Relaxed point defects in SrGeP2O8 (C2/c)

Each is one defect in a periodic cell, named by the atoms that it adds and removes. Nearby atoms may have rearranged, and its site needn't be the most stable one. Unless it was free, the lattice is the bulk crystal's, which may come from another functional.

Fe in place of one Sr atom (FeGe10O80P20Sr9, atomic moments summing to 3.9 μB), relaxed in r2SCAN:
120
Lattice="-8.1205 7.615 0.0129 4.7595 7.615 7.1341 3.3609 10.1534 -7.147" pbc="T T T"
O 0.402 12.535 -6.479
O -1.773 13.878 -5.672
P 0.198 11.391 -5.476
Sr 2.502 8.529 -5.353
P -3.231 13.906 -5.269
P -3.288 19.009 -5.204
O -1.321 16.438 -5.054
O -1.245 11.343 -5.019
Fe 2.681 13.002 -4.756
O -3.539 12.569 -4.527
O -3.6 17.645 -4.539
O 1.225 11.571 -4.359
O -3.447 15.069 -4.254
O 1.124 16.748 -4.337
O 4.715 12.51 -4.13
Ge -2.368 11.426 -3.574
Ge -2.387 16.492 -3.579
O -1.326 7.767 -2.924
O -1.302 12.845 -2.885
O 2.303 13.778 -2.931
O -1.346 17.943 -2.918
O 2.146 8.746 -2.798
O -5.924 11.321 -2.816
O -1.197 10.264 -2.633
O -1.199 15.355 -2.625
O -1.186 20.439 -2.605
O -3.456 11.513 -2.105
O 4.704 14.064 -2.073
O -3.492 16.582 -2.121
P -1.514 8.921 -1.902
P -1.495 14.017 -1.88
P -1.518 19.097 -1.889
Sr 0.83 16.84 -1.806
Sr 0.793 6.541 -1.744
P 3.17 8.916 -1.709
P -4.92 11.48 -1.707
Sr 0.781 11.636 -1.719
P 3.23 14.007 -1.736
P 3.21 19.118 -1.686
O -2.974 8.97 -1.493
O 5.181 16.6 -1.473
O -2.978 19.126 -1.473
O -2.948 14.05 -1.447
O -5.266 7.737 -0.984
O 2.865 10.261 -0.973
O -5.228 12.809 -0.957
O 2.862 15.346 -1.041
O -0.357 3.74 -0.922
O 2.933 20.447 -0.93
O -0.499 8.749 -0.804
O -0.459 13.848 -0.798
O -0.503 18.901 -0.795
O -0.464 24.024 -0.764
O 2.993 7.759 -0.69
O -5.129 10.306 -0.708
O 2.971 12.842 -0.744
O 3.013 17.933 -0.688
Ge -3.985 3.839 0.035
Ge -4.078 8.876 -0.034
Ge 4.042 11.411 -0.026
Ge -4.068 13.958 0.01
Ge 4.065 16.51 -0.031
O -3.04 7.463 0.648
O 5.106 15.077 0.642
O -3 12.53 0.68
O -3.01 17.615 0.669
O 0.501 6.525 0.795
O 0.446 11.522 0.778
O 0.474 16.652 0.766
O 0.502 21.678 0.773
O -2.91 10.02 0.935
O 5.208 12.576 0.912
O 0.322 1.586 0.986
O -2.867 4.979 1.003
O -2.884 15.113 0.954
O 5.262 17.648 0.96
O -5.255 8.82 1.391
O 2.931 11.344 1.427
O 2.953 16.41 1.416
O 2.961 6.238 1.464
P -3.206 6.316 1.697
P -3.189 11.357 1.684
P 4.899 13.91 1.655
P -3.197 16.453 1.687
Sr -0.85 8.588 1.784
Sr -0.861 13.681 1.787
Sr -0.846 18.778 1.771
P 1.496 6.279 1.888
P 1.477 11.362 1.865
P 1.498 16.462 1.851
O 3.435 13.889 2.045
O 3.462 8.794 2.08
O -4.645 11.32 2.117
O 1.193 4.931 2.621
O 1.187 10.026 2.606
O 1.183 15.124 2.587
O -2.16 11.514 2.77
O 5.915 14.073 2.753
O -2.18 16.636 2.782
O 1.328 7.434 2.928
O 1.283 12.539 2.862
O 1.332 17.623 2.87
Ge 2.359 13.963 3.532
Ge 2.378 8.879 3.556
Ge -5.707 11.472 3.594
O 3.432 10.311 4.2
O -4.633 12.867 4.268
O -1.189 8.813 4.382
O 3.545 12.818 4.43
O -1.201 13.794 4.351
O 3.582 7.752 4.518
O 1.303 8.982 5.034
O 1.273 14.057 5.002
P 3.297 11.489 5.216
P 3.286 6.421 5.267
Sr -2.474 11.673 5.35
P -0.179 14.001 5.437
Sr -2.542 16.849 5.35
O 1.858 11.534 5.698
O -0.336 12.851 6.468

Fe in place of one Sr atom (FeGe10O80P20Sr9, charge +2, atomic moments summing to 3.9 μB), loosely relaxed in r2SCAN:
120
Lattice="-8.1205 7.615 0.0129 4.7595 7.615 7.1341 3.3609 10.1534 -7.147" pbc="T T T"
O 3.505 11.606 -6.126
O 0.687 12.672 -6.106
O -1.663 13.92 -5.561
Sr 2.523 8.508 -5.385
P 0.253 11.318 -5.423
P -3.154 13.929 -5.259
P -3.374 18.993 -5.217
O -1.186 11.355 -5.019
O -1.301 16.494 -5.034
Fe 2.441 12.839 -4.837
O -3.491 12.593 -4.531
O -3.605 17.67 -4.468
O 1.312 11.322 -4.267
O 4.537 12.602 -4.265
O -3.428 15.093 -4.263
O 1.142 16.856 -4.294
Ge -2.368 11.433 -3.577
Ge -2.369 16.482 -3.551
O 2.295 13.706 -3.097
O -1.284 7.726 -2.867
O -1.271 12.803 -2.855
O -1.333 17.909 -2.873
O 2.171 8.676 -2.82
O -5.934 11.396 -2.836
O -1.216 10.228 -2.693
O -1.255 20.403 -2.727
O -1.174 15.323 -2.631
O -3.46 11.503 -2.111
O 4.656 14.026 -2.138
O -3.477 16.558 -2.098
P -1.519 8.918 -1.899
P -1.476 13.996 -1.868
P -1.557 19.112 -1.916
Sr 0.858 6.516 -1.814
P 3.179 13.961 -1.835
Sr 0.801 16.875 -1.78
P 3.177 8.886 -1.721
P -4.928 11.493 -1.722
Sr 0.68 11.508 -1.577
P 3.267 19.145 -1.619
O -2.984 8.95 -1.515
O -2.934 14.034 -1.451
O 5.158 16.555 -1.535
O -3.024 19.123 -1.527
O 2.799 15.3 -1.158
O -5.255 7.694 -0.969
O 2.842 10.233 -0.999
O -0.283 3.754 -0.883
O -5.215 12.794 -0.921
O 2.895 12.805 -0.852
O -0.499 8.851 -0.789
O -5.164 10.276 -0.779
O -0.451 13.823 -0.775
O 2.984 17.864 -0.77
O -0.534 19.013 -0.814
O -0.488 23.988 -0.783
O 2.99 7.746 -0.685
O 3.099 20.368 -0.683
Ge -4.105 8.888 -0.06
Ge 4.006 11.401 -0.072
Ge 4.027 16.464 -0.108
Ge -4.058 13.97 0.009
Ge -3.902 3.9 0.14
O 5.073 15.083 0.598
O -3.025 17.641 0.644
O -3.038 7.539 0.684
O -2.998 12.57 0.712
O 0.623 21.69 0.744
O 0.505 6.54 0.765
O 5.156 12.586 0.843
O 0.451 16.628 0.767
O 5.263 17.695 0.845
O -2.971 10.055 0.89
O 0.367 11.456 0.878
O -2.888 15.141 0.943
O -2.794 5.072 1.046
O -5.369 8.861 1.332
O 2.887 11.366 1.383
O 2.945 16.408 1.365
O 2.968 6.289 1.479
P 4.88 13.909 1.611
P -3.183 6.404 1.74
P -3.243 11.374 1.669
P -3.195 16.483 1.666
Sr -0.89 8.755 1.831
Sr -0.878 13.728 1.817
P 1.496 16.469 1.838
Sr -0.858 18.841 1.756
P 1.504 6.335 1.879
P 1.467 11.378 1.91
O -4.721 11.345 2.046
O 3.467 8.842 2.088
O 3.431 13.898 2.056
O 1.204 15.162 2.635
O 1.181 5.036 2.658
O 1.223 10.08 2.724
O 5.934 14.052 2.676
O -2.231 11.467 2.775
O -2.165 16.668 2.751
O 1.34 17.664 2.817
O 1.291 7.528 2.865
O 1.284 12.586 2.863
Ge 2.37 3.865 3.526
Ge 2.408 8.891 3.583
Ge 2.373 13.973 3.554
O 3.493 10.281 4.272
O -4.633 12.812 4.258
O 3.558 12.782 4.436
O -1.179 13.741 4.379
O 3.583 7.696 4.474
O -1.162 9.052 4.467
O 1.304 14.015 5.037
O 1.356 8.95 5.085
P 3.274 6.372 5.238
Sr -2.433 11.541 5.334
P 3.353 11.479 5.262
Sr -2.484 16.782 5.271
P -0.156 13.956 5.462
O 1.931 11.472 5.8
O -0.293 12.803 6.492

Fe in place of one Sr atom (FeGe10O80P20Sr9, charge -2, atomic moments summing to 3.9 μB), loosely relaxed in r2SCAN:
120
Lattice="-8.1205 7.615 0.0129 4.7595 7.615 7.1341 3.3609 10.1534 -7.147" pbc="T T T"
O 0.76 12.622 -5.962
O -1.878 13.883 -5.513
Sr 2.509 8.803 -5.389
P 0.274 11.31 -5.33
P -3.281 18.953 -5.325
P -3.31 13.896 -5.158
O -1.221 11.382 -5.002
O -1.145 16.415 -4.964
Fe 1.893 13.773 -4.861
O 4.519 12.611 -4.498
O -3.515 17.712 -4.402
O -3.604 12.625 -4.278
O -3.571 15.176 -4.283
O 1.183 10.981 -4.166
O 1.081 17.315 -4.018
Ge -2.361 11.422 -3.555
Ge -2.376 16.453 -3.583
O 2.074 13.906 -2.884
O -1.289 7.648 -2.821
O 2.166 8.64 -2.8
O -5.835 11.287 -2.794
O -1.226 12.728 -2.758
O -1.348 20.3 -2.847
O -1.246 10.149 -2.717
O -1.204 15.251 -2.667
O -1.333 17.788 -2.744
O 4.555 13.966 -2.22
O -3.474 16.502 -2.081
O -3.386 11.414 -2.012
P -1.498 8.867 -1.883
P -1.594 19.074 -1.941
Sr 0.816 6.355 -1.774
P -1.463 13.962 -1.845
P 3.112 13.975 -1.775
P 3.181 8.829 -1.715
P -4.863 11.402 -1.654
Sr 0.745 11.372 -1.713
Sr 0.756 16.729 -1.664
P 3.276 19.183 -1.663
Sr 0.756 21.399 -1.688
O 5.132 16.487 -1.557
O -3.059 19.096 -1.553
O -2.943 8.874 -1.43
O -2.926 13.982 -1.442
O -0.143 3.87 -1.094
O 2.848 10.162 -0.959
O 2.851 15.259 -0.952
O -5.181 12.723 -0.888
O 2.854 12.745 -0.861
O 2.943 17.828 -0.918
O -5.176 7.617 -0.795
O -0.44 8.841 -0.815
O -0.567 19.105 -0.83
O -0.537 23.832 -0.804
O 2.986 7.672 -0.701
O -5.1 10.208 -0.693
O -0.439 13.902 -0.741
O 3.062 20.314 -0.665
Ge 3.987 11.413 -0.091
Ge 4.043 16.541 -0.091
Ge -4.017 4.127 0.005
Ge -4.047 13.94 0.024
Ge -4.024 8.812 0.063
O -3.026 17.679 0.616
O 0.537 1.049 0.657
O 0.545 6.635 0.744
O -2.946 12.58 0.732
O 5.127 15.186 0.71
O 5.191 17.784 0.744
O -2.885 7.475 0.752
O 0.396 11.348 0.811
O 5.13 12.659 0.763
O 0.419 16.669 0.795
O -2.871 15.172 0.903
O 0.382 21.507 0.904
O -2.871 10.07 0.951
O 2.908 11.383 1.388
O 2.924 16.518 1.371
O 2.982 6.278 1.486
O -5.14 8.81 1.523
O -2.23 5.232 1.628
P 4.877 13.945 1.615
P -3.189 16.514 1.637
P -3.203 11.391 1.711
Sr -0.765 8.81 1.819
Sr -0.867 13.795 1.773
Sr -0.887 18.977 1.805
P 1.503 6.36 1.86
P 1.469 11.359 1.872
P 1.483 16.517 1.853
P -2.998 6.505 1.975
O -4.691 11.367 2.01
O 3.407 13.967 1.991
O 3.477 8.818 2.051
O 1.14 5.041 2.593
O 1.227 15.187 2.603
O 1.285 10.099 2.739
O 1.227 12.621 2.737
O 5.896 13.95 2.719
O -2.155 16.75 2.693
O -2.235 11.559 2.848
O 1.291 17.692 2.842
O 1.332 7.522 2.888
Ge 2.265 3.793 3.415
Ge 2.353 13.944 3.517
Ge 2.459 8.858 3.604
O -1.166 14.521 4.11
O 3.653 10.17 4.202
O -4.713 12.709 4.224
O 3.575 12.721 4.213
O -1.081 9.192 4.369
O 3.6 7.6 4.466
O 1.213 13.977 4.95
O 1.383 8.925 5.085
P 3.434 11.437 5.115
P 3.249 6.269 5.21
P -0.293 14.103 5.265
Sr -2.41 16.66 5.282
O 2.042 11.377 5.612
O -0.783 12.795 5.854

Fe in place of one Sr atom (FeGe10O80P20Sr9, charge -4, atomic moments summing to 3.8 μB), loosely relaxed in r2SCAN:
120
Lattice="-8.1205 7.615 0.0129 4.7595 7.615 7.1341 3.3609 10.1534 -7.147" pbc="T T T"
Ge -0.651 13.929 -7.034
O 0.456 12.662 -6.22
O -1.817 13.982 -5.594
P -3.469 18.837 -5.618
Sr 2.449 8.869 -5.431
P 0.165 11.379 -5.422
O 3.883 12.499 -5.339
P -3.295 13.946 -5.263
O -1.321 11.431 -5.053
O -1.393 16.591 -5.132
O -3.609 15.262 -4.48
O -3.611 17.909 -4.356
O 1.134 11.194 -4.301
O -3.528 12.737 -4.303
O 1.052 16.679 -4.246
Ge -2.462 16.594 -3.654
Ge -2.385 11.432 -3.564
Ge -2.435 21.315 -3.63
O -5.914 11.397 -2.853
O -1.348 15.227 -2.936
O 2.134 8.818 -2.797
O -1.254 10.147 -2.787
O -1.303 17.811 -2.829
O -1.216 7.631 -2.717
O -1.25 12.721 -2.747
O 1.817 13.93 -2.517
O -0.88 20.234 -2.335
O -3.459 11.424 -2.072
O 4.375 14.103 -2.141
O -3.491 16.548 -2.143
P -1.571 14.036 -1.974
P -1.488 8.915 -1.868
Sr 0.87 11.559 -1.851
P -1.412 18.942 -1.752
Sr 0.871 6.586 -1.744
P 3.177 8.91 -1.719
P -4.94 11.437 -1.716
Sr 0.715 16.422 -1.706
O -3.049 13.997 -1.621
P 3.009 13.995 -1.6
P 3.088 19.055 -1.564
O -2.951 8.9 -1.473
O 5.069 16.462 -1.468
O -2.91 19.12 -1.432
O -5.081 7.62 -0.858
O 2.915 10.195 -0.9
O -5.222 12.714 -0.873
O -0.593 14.179 -0.851
O 2.987 7.684 -0.8
O -0.458 8.969 -0.783
O -5.183 10.189 -0.827
O 2.92 12.717 -0.706
O 2.763 15.24 -0.673
O 2.752 17.788 -0.691
O 2.874 20.349 -0.7
O -0.653 23.551 -0.716
O -0.54 18.485 -0.604
O -0.691 4.914 -0.4
Ge -4.046 8.925 0.034
Ge 4.062 11.432 0.007
Ge -4.015 13.959 -0.032
Ge 3.977 16.501 -0.012
O -7.473 7.967 0.377
O 0.558 11.961 0.59
O -2.802 12.648 0.578
O 0.686 6.938 0.71
O -2.782 15.211 0.667
O -2.896 17.75 0.734
O -2.961 7.58 0.793
O -2.802 10.105 0.823
O 5.129 15.194 0.804
O 5.128 17.776 0.765
O 0.477 21.41 0.755
O 5.216 12.672 0.898
O 0.508 16.325 0.867
O -2.972 5.07 0.989
Fe -0.132 4.03 1.184
O 3.056 6.342 1.443
O -5.311 8.939 1.388
O 2.919 11.354 1.459
P -3.082 11.463 1.578
P -3.084 16.45 1.576
O 2.989 16.484 1.578
P -3.25 6.374 1.744
Sr -0.744 13.947 1.681
P 4.941 13.964 1.713
P 1.578 6.491 1.85
P 1.411 11.499 1.756
Sr -0.832 18.979 1.791
Sr -0.844 8.637 1.924
O -4.519 11.472 1.918
O 3.642 8.751 2.025
P 1.523 16.445 1.959
O 3.477 13.931 2.121
O 1.073 5.12 2.36
O 0.878 10.223 2.351
O -1.966 16.476 2.607
O -2.047 11.599 2.668
O 1.275 12.651 2.827
O 5.965 14.035 2.811
O 1.226 17.753 2.762
O 1.293 15.239 2.908
O 1.41 7.516 2.976
Ge 2.427 13.89 3.614
Ge 2.469 9.044 3.745
O -4.772 12.699 4.217
O 3.577 12.594 4.346
O -1.094 13.92 4.364
O -1.288 8.944 4.47
O 3.65 7.514 4.677
O 1.393 13.898 5.124
Sr -2.341 16.282 5.106
P 3.188 6.177 5.278
O 1.17 8.836 5.252
Sr -2.475 11.623 5.268
O 4.241 10.439 5.479
P -0.079 13.938 5.485
P 3.438 11.683 5.608
O 1.94 11.43 5.823
O -0.357 12.717 6.39

Fe in place of one Sr atom (FeGe10O80P20Sr9, charge -3, atomic moments summing to 4.7 μB), loosely relaxed in r2SCAN:
120
Lattice="-8.1205 7.615 0.0129 4.7595 7.615 7.1341 3.3609 10.1534 -7.147" pbc="T T T"
O 0.433 12.578 -6.422
P -3.427 18.618 -5.676
O 3.868 12.265 -5.59
O -1.727 13.928 -5.639
Sr 2.594 8.605 -5.479
P 0.224 11.458 -5.389
P -3.193 13.964 -5.27
O -1.273 11.421 -5.059
O -1.278 16.469 -5.037
O -3.542 12.639 -4.521
Fe 3.216 13.569 -4.431
O -3.549 17.785 -4.36
O -3.416 15.141 -4.283
O 1.169 16.83 -4.347
O 1.151 11.588 -4.22
Ge -2.38 11.464 -3.61
Ge -2.357 16.565 -3.552
Ge 5.638 13.734 -3.536
O -1.269 7.751 -2.856
O 2.231 8.634 -2.916
O -5.923 11.289 -2.874
O -1.316 12.849 -2.864
O -1.188 17.891 -2.892
O 2.265 14.12 -2.774
O -1.221 10.268 -2.738
O -1.197 15.348 -2.615
O -1.009 20.397 -2.565
O -3.469 11.521 -2.13
O -3.463 16.575 -2.087
P -1.492 8.974 -1.922
P -1.525 14.023 -1.868
P -1.405 19.064 -1.878
Sr 0.832 6.608 -1.794
P 3.167 8.898 -1.769
P -4.941 11.468 -1.752
Sr 0.91 16.777 -1.818
Sr 0.758 11.623 -1.697
O 4.62 14.07 -1.703
O -2.877 19.104 -1.575
P 3.223 19.153 -1.625
O -2.946 8.994 -1.506
O -2.985 14.052 -1.467
P 3.143 14.105 -1.503
O 5.048 16.622 -1.457
O -5.153 7.765 -1.109
O 2.754 10.202 -1.067
O -5.265 12.798 -1.015
O -0.257 3.725 -0.937
O 2.971 20.509 -0.908
O -0.662 23.619 -0.908
O -0.46 8.945 -0.835
O -5.138 10.299 -0.754
O -0.518 13.842 -0.76
O 2.984 7.746 -0.731
O 2.669 12.909 -0.661
O 2.79 15.428 -0.745
O -0.434 18.821 -0.745
O 2.992 18.003 -0.603
Ge -4.075 8.894 -0.043
Ge 4.035 11.441 -0.034
Ge -4.124 13.947 -0.001
Ge -3.92 3.86 0.079
Ge 4.066 16.576 0.081
O -7.37 7.66 0.344
O 0.479 6.897 0.646
O -3.01 7.497 0.632
O -3.024 12.537 0.628
O 0.571 21.717 0.746
O 5.154 15.201 0.792
O 0.509 16.594 0.783
O -2.883 17.552 0.799
O -2.897 10.036 0.895
O 0.419 11.476 0.87
O 5.355 12.688 0.941
O -2.817 5.034 1.017
O -2.926 15.045 0.969
O 5.281 17.725 0.997
O -5.288 8.786 1.333
O 2.823 6.236 1.39
O 2.92 11.31 1.556
P -3.236 11.373 1.646
O 2.988 16.506 1.571
P -3.168 6.37 1.701
P 4.983 13.96 1.713
P -3.158 16.38 1.746
Sr -0.852 18.784 1.737
P 1.348 6.412 1.784
Sr -0.854 8.752 1.791
Sr -0.864 13.701 1.79
P 1.475 11.368 1.947
P 1.507 16.483 1.9
O 3.493 8.766 2.139
O -4.664 11.314 2.055
O 3.493 13.905 2.068
O 0.797 5.168 2.418
O -2.177 11.545 2.716
O 1.22 15.159 2.667
O 1.165 10.072 2.753
O 1.277 7.531 2.89
O 1.265 12.602 2.879
O 5.953 14.11 2.851
O -2.149 16.409 2.872
O 1.262 17.683 2.861
Ge 2.416 13.956 3.54
Ge 2.379 8.853 3.6
O -4.952 12.838 4.065
O 3.475 10.247 4.259
O -1.107 13.727 4.346
O -1.172 8.857 4.434
O 3.601 12.773 4.409
O 3.524 7.645 4.558
O 1.372 14.011 5.032
O 1.316 8.982 5.099
P 3.109 6.26 5.178
P 3.371 11.464 5.235
Sr -2.457 11.691 5.323
P -0.093 13.986 5.431
Sr -2.542 16.721 5.351
O 1.941 11.529 5.742
O -0.26 12.888 6.507

Fe in place of one Sr atom (FeGe10O80P20Sr9, charge -1, atomic moments summing to 3 μB), loosely relaxed in r2SCAN:
120
Lattice="-8.1205 7.615 0.0129 4.7595 7.615 7.1341 3.3609 10.1534 -7.147" pbc="T T T"
O 0.349 12.513 -6.48
O -1.791 13.884 -5.681
P 0.129 11.375 -5.488
Sr 2.522 8.63 -5.367
P -3.245 13.923 -5.266
P -3.279 18.969 -5.303
O -1.326 11.338 -5.066
O -1.295 16.431 -5.043
O -3.563 12.587 -4.52
O -3.558 17.659 -4.499
Fe 2.653 12.682 -4.384
O 1.097 11.462 -4.322
O 4.66 12.558 -4.317
O -3.445 15.084 -4.25
O 1.15 16.744 -4.342
Ge -2.388 11.431 -3.58
Ge -2.372 16.507 -3.572
O -1.328 7.771 -2.915
O -1.315 12.846 -2.901
O -1.315 17.928 -2.883
O 2.161 8.77 -2.797
O -5.921 11.318 -2.811
O 2.113 13.858 -2.757
O -1.214 10.271 -2.648
O -1.194 15.351 -2.617
O -1.21 20.434 -2.639
O -3.461 11.512 -2.1
O 4.613 14.039 -2.138
O -3.476 16.585 -2.102
P -1.516 8.934 -1.903
P -1.503 14.01 -1.886
P -1.511 19.107 -1.89
Sr 0.857 16.8 -1.835
Sr 0.795 6.534 -1.741
P 3.182 8.928 -1.705
P -4.925 11.474 -1.695
Sr 0.802 11.644 -1.747
P 3.171 14.014 -1.686
P 3.204 19.122 -1.695
O -2.973 8.97 -1.483
O -2.962 14.049 -1.469
O 5.155 16.579 -1.494
O -2.971 19.136 -1.466
O -0.307 3.771 -0.957
O -5.247 7.733 -0.969
O 2.871 15.355 -0.952
O 2.881 10.261 -0.947
O -5.231 12.804 -0.945
O 2.924 20.456 -0.949
O -0.491 8.776 -0.813
O -0.489 13.824 -0.788
O -0.49 18.942 -0.792
O -0.493 23.979 -0.781
O 2.993 7.758 -0.7
O -5.124 10.303 -0.697
O 2.987 12.847 -0.676
O 2.999 17.936 -0.702
Ge -3.984 3.836 0.035
Ge -4.069 8.876 -0.007
Ge 4.056 11.423 -0.011
Ge -4.063 13.963 0.001
Ge 4.058 16.509 -0.026
O 5.122 15.083 0.645
O 0.498 1.257 0.704
O -3.012 7.466 0.651
O -2.978 12.549 0.67
O -2.99 17.63 0.68
O 0.53 6.577 0.768
O 0.469 11.524 0.771
O 0.478 16.647 0.757
O 0.487 21.708 0.779
O -2.878 10.039 0.927
O 5.229 12.583 0.94
O -2.873 15.125 0.935
O 5.224 17.65 0.926
O -2.876 4.987 0.979
O 2.952 16.43 1.441
O 2.98 6.269 1.463
O -5.164 8.812 1.461
O 2.951 11.343 1.454
P -3.185 6.312 1.696
P -3.175 11.373 1.674
P 4.919 13.927 1.668
P -3.178 16.456 1.686
Sr -0.84 8.585 1.776
Sr -0.858 13.687 1.783
Sr -0.839 18.786 1.771
P 1.508 6.315 1.874
P 1.49 11.371 1.868
P 1.493 16.468 1.854
O 3.45 13.907 2.048
O 3.486 8.804 2.09
O -4.631 11.346 2.086
O 1.204 5.006 2.627
O 1.195 10.043 2.618
O 1.181 15.127 2.588
O -2.153 11.537 2.768
O 5.926 14.104 2.771
O -2.152 16.623 2.774
O 1.334 7.482 2.903
O 1.286 12.554 2.856
O 1.298 17.625 2.875
Ge 2.366 3.852 3.524
Ge 2.364 13.971 3.531
Ge 2.386 8.889 3.563
O 3.445 10.306 4.208
O -4.659 12.845 4.254
O -1.186 8.817 4.364
O 3.542 12.82 4.414
O -1.202 13.814 4.353
O 3.571 7.734 4.518
O 1.301 8.982 5.037
O 1.276 14.052 5.001
P 3.319 11.494 5.217
P 3.261 6.396 5.251
Sr -2.5 11.679 5.352
P -0.177 14.005 5.441
Sr -2.539 16.829 5.378
O 1.881 11.525 5.706
O -0.337 12.844 6.457

Fe in place of one Sr atom (FeGe10O80P20Sr9, charge +1, atomic moments summing to 4.8 μB), loosely relaxed in r2SCAN:
120
Lattice="-8.1205 7.615 0.0129 4.7595 7.615 7.1341 3.3609 10.1534 -7.147" pbc="T T T"
O 0.481 12.575 -6.443
O -1.737 13.876 -5.659
P 0.246 11.408 -5.48
Sr 2.509 8.446 -5.359
P -3.2 13.893 -5.272
P -3.336 18.995 -5.19
O -1.327 16.45 -5.054
O -1.17 11.36 -4.986
Fe 2.681 12.968 -4.746
O -3.507 12.555 -4.537
O -3.63 17.633 -4.547
O 1.316 11.646 -4.36
O -3.432 15.053 -4.256
O 1.12 16.763 -4.315
O 4.62 12.518 -4.121
Ge -2.358 11.425 -3.566
Ge -2.384 16.469 -3.572
O 2.377 13.784 -3.038
O -1.32 7.761 -2.916
O -1.286 12.837 -2.872
O -1.373 17.947 -2.937
O 2.139 8.727 -2.816
O -5.91 11.318 -2.835
O -1.194 10.257 -2.645
O -1.189 15.351 -2.615
O -1.214 20.434 -2.634
O -3.449 11.513 -2.102
O 4.719 14.066 -2.069
O -3.502 16.576 -2.131
P -1.512 8.918 -1.902
P -1.487 14.012 -1.868
P -1.547 19.097 -1.905
P 3.246 14.007 -1.76
Sr 0.817 16.885 -1.789
Sr 0.791 6.533 -1.746
P 3.158 8.903 -1.724
P -4.917 11.481 -1.717
P 3.236 19.124 -1.665
Sr 0.705 11.569 -1.612
O -2.97 8.971 -1.491
O 5.191 16.601 -1.464
O -3.009 19.125 -1.497
O -2.943 14.046 -1.447
O 2.853 15.337 -1.085
O -5.27 7.741 -0.978
O 2.844 10.251 -0.993
O -5.233 12.807 -0.968
O -0.335 3.732 -0.921
O 2.968 20.448 -0.9
O -0.49 8.774 -0.805
O 2.935 12.834 -0.811
O -0.451 13.837 -0.785
O -0.53 18.913 -0.811
O -0.454 24.02 -0.754
O 2.985 7.754 -0.697
O -5.134 10.306 -0.72
O 3.039 17.939 -0.662
Ge -3.967 3.867 0.039
Ge -4.086 8.883 -0.043
Ge 4.022 11.391 -0.043
Ge -4.076 13.952 0.002
Ge 4.076 16.51 -0.027
O 5.096 15.07 0.633
O -3.03 17.607 0.646
O -3.057 7.475 0.658
O -3.02 12.524 0.683
O 0.475 6.521 0.801
O 0.397 11.505 0.826
O 0.496 16.667 0.761
O 0.536 21.662 0.766
O -2.939 10.014 0.946
O 5.178 12.568 0.879
O -2.897 15.104 0.947
O -2.848 4.991 1.03
O 5.308 17.666 0.979
O 0.222 1.618 1.051
O -5.331 8.851 1.368
O 2.899 11.347 1.399
O 2.974 16.414 1.416
O 2.944 6.233 1.457
P 4.883 13.894 1.642
P -3.206 6.334 1.714
P -3.215 11.356 1.687
P -3.203 16.448 1.67
Sr -0.856 8.603 1.796
Sr -0.875 13.688 1.805
P 1.512 16.466 1.85
Sr -0.845 18.788 1.755
P 1.482 6.287 1.884
P 1.46 11.359 1.887
O 3.422 13.881 2.038
O 3.461 8.792 2.082
O -4.681 11.312 2.107
O 1.179 4.927 2.617
O 1.191 10.022 2.629
O 1.193 15.129 2.583
O 5.909 14.039 2.732
O -2.196 11.51 2.781
O -2.172 16.638 2.752
O 1.333 7.429 2.938
O 1.284 12.536 2.881
O 1.356 17.628 2.867
Ge 2.361 13.963 3.537
Ge 2.387 8.879 3.565
Ge -5.696 11.506 3.6
O 3.443 10.317 4.196
O -4.625 12.879 4.27
O -1.171 8.827 4.41
O 3.554 12.82 4.433
O -1.207 13.799 4.361
O 3.596 7.756 4.528
O 1.273 14.064 5.006
O 1.328 8.98 5.054
P 3.316 11.49 5.217
P 3.299 6.429 5.278
Sr -2.459 11.654 5.35
Sr -2.504 16.856 5.267
P -0.179 14.005 5.442
O 1.88 11.538 5.712
O -0.325 12.858 6.478
